Relaxed surfaces of PtS2Ba3 (I4/mmm)

Miller indices refer to the conventional cell with roughly a = 4.5 Å, c = 19.2 Å. A slab's termination, or an adsorbate's site, needn't be the most stable one. Unless it was free, the lattice is the bulk crystal's, which may come from another functional.

A (001) slab (6 Ba, 2 Pt and 4 S atoms), relaxed in r2SCAN with the first 4 atoms held:
12
Lattice="4.5339 0 0 0 4.5339 0 0 0 31.831" pbc="T T F"
S 0 0 14.303
Ba 2.267 2.267 14.313
Ba 0 0 17.518
Pt 2.267 2.267 17.518
Pt 0 0 7.934
Ba 2.267 2.267 8.014
Ba 0 0 11.082
S 2.267 2.267 11.11
S 0 0 20.749
Ba 2.267 2.267 20.727
Ba 0 0 23.876
S 2.267 2.267 23.875

A (110) slab (15 Ba, 5 Pt and 10 S atoms), relaxed in r2SCAN:
30
Lattice="6.4119 0 0 -3.2059 9.6183 0 0 0 28.6238" pbc="T T F"
S 3.206 3.214 7.943
S 0 6.405 7.943
Pt 0 0 7.975
Ba 3.206 0 7.966
Ba 0 3.22 7.968
Ba 3.206 6.398 7.968
Ba 0 0 11.08
Pt 3.206 0 11.111
S 0 3.223 11.09
Ba 3.206 3.201 11.105
Ba 0 6.417 11.105
S 3.206 6.395 11.09
Pt 0 0 14.312
Ba 3.206 0 14.312
Ba 0 3.202 14.312
S 3.206 3.22 14.312
S 0 6.398 14.312
Ba 3.206 6.416 14.312
Ba 0 0 17.544
Pt 3.206 0 17.513
S 0 3.223 17.534
Ba 3.206 3.201 17.518
Ba 0 6.417 17.518
S 3.206 6.395 17.534
Pt 0 0 20.649
Ba 3.206 0 20.658
Ba 0 3.22 20.656
S 3.206 3.214 20.681
S 0 6.405 20.681
Ba 3.206 6.398 20.656

A (001) slab (6 Ba, 2 Pt and 4 S atoms), relaxed in r2SCAN:
12
Lattice="4.5339 0 0 0 4.5339 0 0 0 31.849" pbc="T T F"
S 0 0 7.955
Ba 2.267 2.267 7.967
Ba 0 0 11.107
Pt 2.267 2.267 11.105
S 0 0 14.343
Ba 2.267 2.267 14.322
Ba 0 0 17.527
S 2.267 2.267 17.507
Pt 0 0 20.744
Ba 2.267 2.267 20.742
Ba 0 0 23.882
S 2.267 2.267 23.894

A (112) slab (30 Ba, 10 Pt and 20 S atoms), relaxed in r2SCAN:
60
Lattice="6.4119 0 0 0 20.2771 0 0 0 31.0072" pbc="T T F"
Pt 3.206 9.373 7.937
Ba 0 9.463 7.982
S 0 2.205 8.991
Ba 3.206 2.226 8.991
Ba 3.206 12.223 8.998
S 0 12.275 8.985
Ba 0 5.034 10.028
S 3.206 5.03 10.009
Ba 0 15.229 10.042
S 3.206 15.224 10.014
Pt 0 8.147 10.787
Ba 3.206 8.136 10.757
Ba 3.206 18.135 11.093
Pt 0 18.157 11.09
S 3.206 0.993 11.829
Ba 0 0.969 11.85
Ba 0 11.17 11.967
S 3.206 11.18 11.954
S 0 4.052 12.988
Ba 3.206 4.056 13.004
S 0 14.182 12.989
Ba 3.206 14.19 13.004
Ba 0 7.125 13.91
Pt 3.206 7.124 13.903
Ba 0 17.232 14.044
Pt 3.206 17.226 14.068
S 0 0.041 14.984
Ba 3.206 0.016 14.982
Ba 3.206 10.13 14.969
S 0 10.153 14.977
Ba 0 3.026 16.025
S 3.206 3.001 16.023
Ba 0 13.19 16.039
S 3.206 13.166 16.03
Pt 0 6.093 16.939
Ba 3.206 6.087 16.963
Pt 0 16.195 17.104
Ba 3.206 16.194 17.097
Ba 0 9.129 18.004
S 3.206 9.137 18.019
Ba 0 19.263 18.004
S 3.206 19.267 18.02
Ba 3.206 12.149 19.04
S 0 12.139 19.053
S 0 2.049 19.179
Ba 3.206 2.074 19.157
Ba 0 5.184 19.914
Pt 3.206 5.162 19.917
Ba 0 15.183 20.25
Pt 3.206 15.172 20.22
S 0 8.095 20.993
Ba 3.206 8.09 20.965
S 0 18.289 20.998
Ba 3.206 18.285 20.979
Ba 0 0.816 22.016
S 3.206 0.837 22.016
S 3.206 11.044 22.022
Ba 0 11.096 22.01
Ba 3.206 13.856 23.025
Pt 0 13.947 23.07
